Relaxed structures: amorphous Zr50Bi25W25 oxide

A learned potential made each cell by melting and quenching, and DFT then relaxed it at 0 K.

A cell of the glass, with its volume free (Bi8O68W8Zr16), relaxed in r2SCAN+rVV10:
100
Lattice="11.5183 0 0 0 11.5183 0 0 0 11.5183" pbc="T T T"
O 2.158 7.85 0.004
O 4.049 4.38 0.439
W 8.76 11.086 0.568
W 6.101 4.061 0.697
O 6.735 5.683 0.67
O 11.123 6.967 0.671
W 3.551 0.002 0.753
O 9.565 9.507 0.751
O 4.173 9.814 0.849
O 7.555 2.994 0.894
O 1.286 4.968 0.956
Bi 8.924 7.055 0.957
O 7.094 11.037 1.302
Zr 9.568 2.979 1.444
O 2.003 0.295 1.502
O 9.678 0.834 1.465
O 9.576 5.05 1.53
O 4.331 6.986 1.633
Bi 0.804 8.541 1.819
Zr 3.047 5.196 2.05
O 4.577 0.559 2.345
O 5.383 3.796 2.436
Zr 11.404 5.514 2.497
O 1.669 6.753 2.625
O 11.175 3.398 2.703
O 2.66 3.342 2.86
O 10.605 7.47 3.006
Zr 6.276 11.167 3.199
O 8.457 2.866 3.401
O 2.537 9.215 3.357
O 5.711 9.298 3.353
Bi 1.022 1.882 3.507
Zr 4.179 7.955 3.488
Zr 4.365 2.345 3.596
O 3.745 5.959 3.946
O 8.242 11.182 3.877
O 6.103 1.473 4.322
O 10.556 0.944 4.41
O 9.075 5.379 4.35
O 10.841 9.783 4.545
O 0.134 5.518 4.618
O 5.955 7.163 4.72
O 3.084 1.291 4.773
W 8.421 3.839 4.864
W 9.664 11.072 5.002
Bi 10.502 7.537 5.17
O 4.266 3.553 5.261
O 6.8 4.478 5.334
Zr 5.063 5.45 5.387
Bi 2.221 9.843 5.369
O 5.823 10.865 5.383
O 1.093 2.785 5.452
O 4.01 8.729 5.538
Zr 6.168 8.855 5.794
O 1.103 8.058 5.922
O 8.208 9.463 5.855
O 9.85 3.4 6.021
O 7.661 2.268 6.237
W 6.301 0.954 6.284
Zr 0.214 4.454 6.284
Zr 2.937 2.592 6.49
O 9.568 0.143 6.746
O 2.144 4.618 6.855
O 4.818 1.541 6.989
O 4.766 6.084 7.217
O 10.528 9.173 7.288
O 11.027 6.147 7.357
O 7.035 0.082 7.629
O 2.24 0.953 7.635
O 6.28 8.562 7.728
Bi 9.31 2.232 7.859
O 8.667 7.286 7.983
Zr 0.569 8.216 7.963
Bi 8.582 9.651 7.994
O 11.388 3.023 8.057
O 1.628 9.948 8.345
O 3.849 3.48 8.38
O 8.936 4.536 8.357
Zr 3.222 5.5 8.377
W 9.714 6.076 8.894
O 1.878 6.897 8.856
W 1.678 0.11 9.132
Bi 6.388 6.886 9.126
O 11.515 0.47 9.438
O 11.005 7.533 9.573
O 11.059 5.046 9.926
O 4.298 6.473 9.926
Zr 0.404 3.158 9.971
O 2.102 4.538 10.026
O 2.067 1.909 10.076
Zr 3.745 3.12 10.345
O 8.711 6.398 10.435
O 8.644 11.47 10.39
O 5.811 3.558 10.47
O 2.731 11.002 10.549
Zr 0.979 6.341 10.724
O 6.124 8.293 10.689
O 10.516 2.726 11.24
O 4.319 1.41 11.405
Zr 4.293 7.925 11.408

A cell of the glass, with its volume free (Bi8O68W8Zr16), relaxed in r2SCAN+rVV10:
100
Lattice="11.1972 0 0 0 11.1972 0 0 0 11.1972" pbc="T T T"
O 6.646 2.562 0.002
O 3.446 4.687 0.064
O 3.386 8.044 0.078
W 0.408 10.512 0.199
O 2.283 10.702 0.318
Zr 5.677 8.872 0.363
W 5.615 1.19 0.602
O 9.775 3.943 0.604
Zr 11.107 2.417 0.698
O 7.403 4.961 0.778
O 9.173 1.615 1.024
Zr 8.016 6.874 1.249
O 7.533 8.842 1.224
O 0.353 9.005 1.232
O 1.943 2.516 1.298
O 5.093 10.661 1.427
Zr 1.707 7.383 1.489
O 4.393 2.111 1.587
Zr 7.987 3.241 1.618
O 0.945 5.328 1.642
O 0.325 0.47 1.693
O 9.944 6.403 1.83
Bi 8.45 10.98 1.979
O 6.81 1.342 2.237
Zr 2.788 4.297 2.206
O 5.119 8.256 2.221
O 3.22 6.467 2.345
Zr 2.428 0.999 2.668
O 11.033 2.879 2.799
O 7.076 6.429 3.031
O 4.597 4.544 3.083
O 9.02 4.276 3.162
O 2.265 9.83 3.21
Zr 10.855 5.153 3.403
Zr 5.039 6.557 3.402
O 6.854 3.673 3.451
O 0.707 7.394 3.476
Zr 5.025 9.845 3.527
O 4.198 0.49 3.722
O 3.038 2.709 3.67
Zr 5.2 2.489 3.802
O 9.054 1.194 3.878
O 6.93 10.215 3.938
O 1.658 4.859 3.971
W 0.944 9.036 4.198
O 10.606 9.853 4.201
O 1.158 1.019 4.271
W 10.735 1.894 4.452
W 7.805 5.088 4.48
O 9.34 6.07 4.71
O 4.605 8.171 4.677
O 10.81 3.502 5.168
O 6.141 5.939 5.221
O 6.478 1.565 5.335
Bi 7.957 0.112 5.462
O 4.77 3.479 5.591
Bi 2.573 4.015 5.725
O 7.911 4.078 5.915
O 1.497 8.69 5.866
O 10.407 1.004 6.053
O 3.167 6.149 6.177
Bi 5.059 7.184 6.719
O 0.514 5.093 6.826
O 5.331 9.886 6.861
Bi 6.125 2.946 7.122
Zr 1.409 6.999 7.224
O 4.69 1.354 7.437
O 10.756 7.616 7.589
Bi 0.296 0.868 8.066
O 1.729 2.794 8.051
O 10.386 2.772 8.144
O 7.493 6.25 8.101
W 4.954 10.954 8.209
W 0.339 4.133 8.423
O 3.082 10.838 8.379
O 6.815 0.171 8.627
O 9.402 0.298 8.571
Zr 9.142 7.13 8.643
O 2.596 7.921 8.563
O 1.936 5.406 8.698
O 4.698 3.771 8.779
O 4.804 6.442 8.937
O 8.153 9.004 9.026
O 10.238 5.354 9.069
O 4.933 9.623 9.702
O 0.728 9.761 9.702
W 8.286 10.658 9.652
Bi 6.407 5.234 9.795
Zr 2.775 9.487 9.839
Bi 3.187 2.852 9.895
Zr 3.156 6.287 10.017
O 4.708 0.968 10.223
O 0.674 3.86 10.327
O 0.256 1.055 10.356
O 9.2 6.983 10.649
O 1.168 6.834 10.838
O 6.304 7.044 11.048
O 9.614 10.391 10.994
O 7.114 11.047 11.135
Zr 10.7 5.623 11.193

A cell of the glass, with its volume free (Bi8O68W8Zr16), relaxed in r2SCAN+rVV10:
100
Lattice="11.3399 0 0 0 11.3399 0 0 0 11.3399" pbc="T T T"
Zr 10.431 4.005 0.037
O 1.828 0.252 0.301
O 0.808 4.945 0.429
Zr 8.951 0.412 0.579
O 9.255 5.611 0.638
O 0.747 7.704 0.557
O 8.906 2.525 0.731
O 7.235 7.484 0.68
O 3.081 6.828 0.959
O 8 10.013 1.211
W 6.455 9.063 1.289
O 4.09 1.619 1.46
O 5.39 10.629 1.468
O 10.664 11.32 1.579
O 6.689 3.548 1.741
Bi 3.073 3.548 1.916
W 1.928 7.867 1.929
O 2.273 9.655 1.902
O 10.453 3.881 2.225
Zr 1.1 0.111 2.317
O 1.393 2.196 2.252
Bi 10.153 6.289 2.566
Zr 8.424 3.261 2.681
O 8.386 1.22 2.936
O 6.072 8.543 2.945
O 0.078 8.693 2.913
O 1.301 6.55 3.097
Bi 5.084 1.14 3.368
O 3.484 7.825 3.364
O 8.504 5.235 3.528
O 4.419 3.299 3.602
Zr 0.215 3.116 3.795
O 1.979 4.118 3.924
O 11.328 1.119 4.187
O 1.259 10.373 4.213
O 4.779 10.468 4.332
O 2.998 1.198 4.376
O 9.554 2.966 4.601
O 11.037 5.073 4.602
O 9.722 7.777 4.59
W 4.444 8.759 4.558
W 11.216 9.07 4.652
Zr 9.267 0.893 4.768
O 9.765 10.26 4.808
Zr 1.525 5.91 5.147
Zr 3.323 3.229 5.382
O 7.343 1.091 5.469
O 7.326 3.781 5.498
Zr 9.143 5.064 5.522
O 0.918 7.833 5.517
O 5.728 7.924 5.526
O 3.394 5.349 5.57
Zr 1.596 0.497 5.703
Bi 8.129 8.532 5.913
O 3.234 8.818 5.86
O 4.959 2.018 5.982
O 1.43 2.575 6.044
Bi 5.675 5.753 6.217
O 7.796 6.437 6.308
W 6.622 2.429 6.524
O 0.403 10.139 6.582
O 10.293 6.543 6.674
O 9.648 0.809 6.889
O 1.038 5.069 7.102
O 2.771 11.334 7.19
O 9.691 4.171 7.285
O 3.459 3.462 7.51
O 5.995 3.972 7.614
O 9.23 9.128 7.649
Bi 2.253 9.396 7.766
O 7.291 1.824 8.084
Zr 10.257 10.673 8.136
Zr 1.571 3.361 8.155
W 10.788 5.825 8.214
O 4.878 6.335 8.194
O 4.798 9.304 8.23
O 0.335 1.64 8.361
Bi 9.461 2.438 8.567
O 0.664 6.927 9.03
Zr 4.618 4.303 9.116
O 9.394 6.34 9.223
O 11.228 4.23 9.328
O 6.87 7.535 9.299
W 5.075 7.977 9.334
O 0.764 10.592 9.302
O 2.458 1.918 9.682
O 2.679 4.702 9.654
O 3.352 7.546 9.81
O 9.513 0.057 9.973
O 8.467 4.046 10.134
W 1.058 0.918 10.151
O 5.093 2.684 10.259
O 6.081 5.058 10.496
Zr 7.801 6.157 10.532
Zr 1.843 6.295 10.657
O 11.2 2.03 10.942
O 5.359 8.885 10.989
Bi 4.796 0.521 11.073
Zr 6.917 3.115 11.176
O 6.916 1.029 11.295

A cell of the glass, with its volume free (Bi8O68W8Zr16), relaxed in r2SCAN+rVV10:
100
Lattice="11.6162 0 0 0 11.6162 0 0 0 11.6162" pbc="T T T"
W 6.931 3.372 0.026
W 1.463 5.358 0.434
O 0.581 6.941 0.429
O 5.94 8.216 0.414
O 2.067 3.434 0.569
Zr 10.142 3.519 0.552
O 10.18 9.206 0.832
O 2.08 0.642 0.911
O 5.678 3.097 1.236
O 8.179 4.154 1.157
O 2.673 8.608 1.247
Zr 0.591 8.796 1.249
O 5.091 11.573 1.183
O 2.88 5.996 1.344
O 0.059 4.611 1.383
Zr 6.294 10.032 1.452
Bi 7.089 6.629 1.804
Bi 4.248 1.531 2.191
O 7.899 11.114 2.212
W 3.674 7.614 2.421
O 0.534 10.543 2.433
O 5.089 6.41 2.505
O 7.565 8.583 2.5
O 10.071 2.924 2.591
Bi 8.181 1.58 2.915
O 4.75 8.999 2.855
Bi 9.405 9.682 2.927
O 11.518 8.008 2.991
O 0.9 1.707 3.166
O 3.125 11.515 3.427
W 1.377 0.027 3.555
O 5.892 1.333 3.555
O 2.607 7.334 3.832
O 9.736 0.405 3.91
O 7.488 6.111 3.953
Zr 11.351 3.162 4.121
O 0.231 5.02 4.436
Zr 0.391 6.988 4.561
O 9.908 7.012 4.953
O 7.757 1.824 5.199
O 0.973 11.085 5.198
O 1.496 2.724 5.388
O 4.795 2.972 5.429
W 5.863 1.615 5.478
W 8.329 6.364 5.543
Bi 5.384 7.657 5.494
O 7.441 8.282 5.511
O 4.995 0.013 5.641
O 10.328 2.518 5.728
O 9.946 10.023 5.694
Zr 9.43 0.506 5.877
O 8.778 4.668 5.907
O 0.682 8.04 6.207
O 6.445 6.019 6.502
O 7.79 11.107 6.596
Zr 0.193 9.916 6.845
O 4.936 9.052 6.939
Zr 8.614 9.181 7.039
W 1.85 3.098 7.079
O 2.351 4.766 7.207
O 10.991 0.255 7.288
O 6.143 1.493 7.38
Zr 9.798 3.674 7.446
O 8.748 7.109 7.39
Zr 5.775 10.793 7.391
O 3.071 1.943 7.675
O 0.313 2.833 8.036
O 10.858 5.24 7.976
O 10.256 9.423 8.226
O 1.539 9.991 8.225
O 4.993 3.901 8.492
O 8.286 4.666 8.539
Zr 6.348 5.282 8.45
O 7.209 9.656 8.535
O 9.381 2.039 8.593
Bi 1.492 6.79 8.648
Zr 4.748 1.977 8.944
O 4.824 11.459 8.974
Zr 11.108 1.063 9.126
O 5.961 7.049 9.194
Zr 9.655 6.18 9.291
O 11.253 7.457 9.603
O 1.387 0.742 9.792
O 2.844 7.928 9.765
Bi 7.901 0.486 10.021
Bi 2.645 9.989 10.004
Zr 6.825 8.482 10.199
O 10.007 11.306 10.164
O 6.312 2.138 10.324
O 1.635 5.223 10.257
O 8.72 7.862 10.302
Zr 10.407 9.247 10.339
O 3.474 2.051 10.552
O 6.535 4.833 10.716
O 9.92 4.936 10.817
O 0.678 9.669 10.977
O 11.498 2.294 11.082
O 7.175 10.363 11.214
W 1.81 1.84 11.284
O 8.482 2.04 11.562

A cell of the glass, with its volume free (Bi8O68W8Zr16), relaxed in r2SCAN+rVV10:
100
Lattice="11.4726 0 0 0 11.4726 0 0 0 11.4726" pbc="T T T"
O 7.4 5.038 0.133
Zr 8.834 0.965 0.233
O 3.503 5.441 0.175
O 9.837 2.615 0.269
O 11.329 8.192 0.303
O 7.15 2.369 0.476
Bi 0.313 3.337 0.459
O 4.852 9.357 0.664
W 3.676 10.673 0.753
O 7.123 11.4 0.89
Zr 7.002 9.26 1.055
O 2.054 9.953 1.069
O 10.32 11.231 1.14
O 6.717 7.304 1.278
O 2.912 2.802 1.386
W 3.914 4.265 1.517
O 0.49 4.972 1.818
O 9.262 6.33 1.94
O 4.093 0.359 2.03
O 8.743 9.001 1.974
O 5.616 4.084 2.111
Bi 6.613 1.31 2.416
Zr 7.108 5.769 2.418
O 0.332 2.064 2.475
O 8.744 1.246 2.594
O 3.091 4.973 2.945
O 6.206 10.339 2.965
Zr 10.558 0.522 3.059
Bi 2.231 1.483 3.36
Zr 1.031 5.968 3.379
O 2.634 7.339 3.415
O 0.106 7.827 3.372
Zr 9.569 7.892 3.369
O 1.077 11.188 3.444
O 5.534 6.332 3.468
O 8.1 4.028 3.685
O 10.124 10.107 3.958
O 8.098 6.537 4.191
O 3.86 10.028 4.284
O 10.568 5.694 4.369
Bi 1.774 9.098 4.388
Zr 4.028 6.248 4.649
W 5.609 10.18 4.652
W 9.176 4.7 4.947
O 6.197 8.53 5.002
O 7.594 10.807 5.044
O 4.269 4.228 5.25
O 1.822 5.34 5.201
O 5.344 0.574 5.284
O 1.432 2.178 5.342
O 8.971 8.551 5.327
O 10.245 0.591 5.372
O 10.114 3.323 5.585
W 9.244 10.433 5.596
O 3.493 7.791 5.877
Zr 2.473 3.768 6.229
Zr 7.442 7.306 6.173
O 5.68 6.309 6.367
O 8.42 5.411 6.484
O 7.601 2.451 6.642
Zr 11.39 1.888 6.703
O 3.828 2.052 6.842
O 1.733 9.448 6.824
O 5.264 10.126 6.757
Bi 5.662 4.295 6.976
W 4.793 0.569 7.113
O 10.129 9.791 7.139
O 8.33 11.378 7.347
Zr 3.611 8.949 7.424
O 0.843 3.509 7.529
O 3.618 4.605 7.748
O 7.801 8.384 7.809
O 0.676 0.418 7.948
W 8.148 1.632 8.092
O 9.862 2.135 8.114
O 3.467 11.169 8.057
Zr 0.351 9.631 8.227
O 6.034 1.068 8.281
Bi 11.412 5.451 8.602
O 0.461 7.634 8.854
O 3.549 7.854 9.018
Zr 8.505 9.904 8.989
O 7.649 3.004 9.387
O 5.657 4.665 9.373
Zr 2.046 0.712 9.513
O 2.664 2.587 9.614
O 1.806 5.431 9.627
Zr 3.558 4.311 9.747
O 8.307 0.455 9.78
O 1.565 9.942 9.841
O 10.363 9.977 9.811
Bi 2.029 7.479 10.459
O 10.708 5.234 10.599
O 7.702 9.25 10.647
O 3.727 0.094 10.696
W 6.62 3.718 10.749
O 0.807 0.704 11.009
O 4.854 3.317 11.232
Bi 9.584 6.945 11.426
Zr 0.169 10.18 11.469

A cell of the glass, with its volume free (Bi8O68W8Zr16), relaxed in r2SCAN+rVV10:
100
Lattice="11.2052 0 0 0 11.2052 0 0 0 11.2052" pbc="T T T"
W 5.719 3.812 0.027
Bi 0.601 0.622 0.129
O 5.503 5.96 0.241
Zr 1.008 6.103 0.297
O 2.029 7.808 0.258
O 2.873 10.194 0.287
O 6.2 2.141 0.371
Zr 2.683 3.23 0.717
Bi 8.887 2.244 0.841
O 10.348 3.845 0.759
Bi 4.861 0.122 0.977
O 7.233 4.353 1.255
W 6.873 6.454 1.267
O 9.81 8.699 1.324
O 4.478 4.064 1.484
O 6.603 8.191 1.625
O 3.492 1.526 1.701
O 1.145 2.363 1.841
O 1.933 4.828 1.772
Zr 2.619 8.855 2.038
O 10.041 0.952 2.088
O 11.081 6.12 2.06
O 4.378 9.701 2.415
O 3.373 7.128 2.514
Zr 11.155 4.134 2.571
O 8.34 6.212 2.688
O 6.356 0.105 2.769
O 5.903 5.732 2.901
O 1.878 10.79 3.081
O 9.188 3.281 3.19
Zr 3.841 5.302 3.156
Bi 9.888 7.727 3.196
O 6.381 2.753 3.44
Zr 6.185 9.217 3.399
Zr 7.505 4.486 3.476
Zr 2.388 1.705 3.555
O 3.109 3.459 3.748
O 1.145 8.508 3.686
O 8.118 9.084 3.873
Zr 9.92 1.355 4.101
O 0.445 2.757 4.216
O 4.322 1.039 4.306
W 6.098 1.213 4.334
O 8.093 0.734 4.646
O 10.72 10.687 4.574
O 5.403 7.953 4.697
W 1.291 9.996 4.728
O 2.444 5.819 4.802
O 10.435 5.097 4.957
O 4.855 4.98 5.222
O 6.077 10.448 5.312
O 1.709 0.722 5.425
O 7.838 4.986 5.446
O 3.048 9.692 5.355
O 9.372 7.522 5.806
Bi 8.249 10.019 5.924
O 6.175 2.07 6.006
Zr 0.177 3.648 6.135
O 10.019 2.11 6.156
W 3.481 5.466 6.248
Zr 4.66 8.886 6.249
W 9.215 5.858 6.324
O 0.777 9.428 6.508
O 1.983 4.359 6.871
O 3.782 7.12 6.899
Zr 1.6 0.714 7.448
O 10.499 5.03 7.454
O 6.491 8.818 7.486
Bi 6.458 3.976 7.647
O 7.884 0.36 7.652
Bi 5.455 0.765 7.667
O 4.151 4.54 7.842
O 10.795 11.126 7.846
O 3.284 1.695 7.869
O 0.723 2.467 7.917
O 8.226 6.029 7.903
Zr 9.415 1.472 8.142
O 8.552 3.247 8.28
O 9.836 8.399 8.308
O 4.177 9.466 8.255
W 0.144 9.307 8.352
O 5.975 2.326 8.808
Zr 2.562 3.445 8.764
O 1.404 8.03 8.762
O 1.805 10.549 8.947
W 6.026 9.146 9.265
Bi 9.114 4.953 9.627
O 5.879 10.862 9.715
Zr 2.885 9.007 9.849
O 6.802 4.487 9.853
O 7.623 8.87 10.033
O 9.995 1.417 10.246
O 10.91 9.737 10.178
O 4.148 3.477 10.287
O 1.819 4.677 10.304
O 4.853 8.262 10.325
O 1.946 2.021 10.364
O 10.652 6.649 10.36
Zr 9.499 8.275 10.685
O 8.167 6.582 11.165
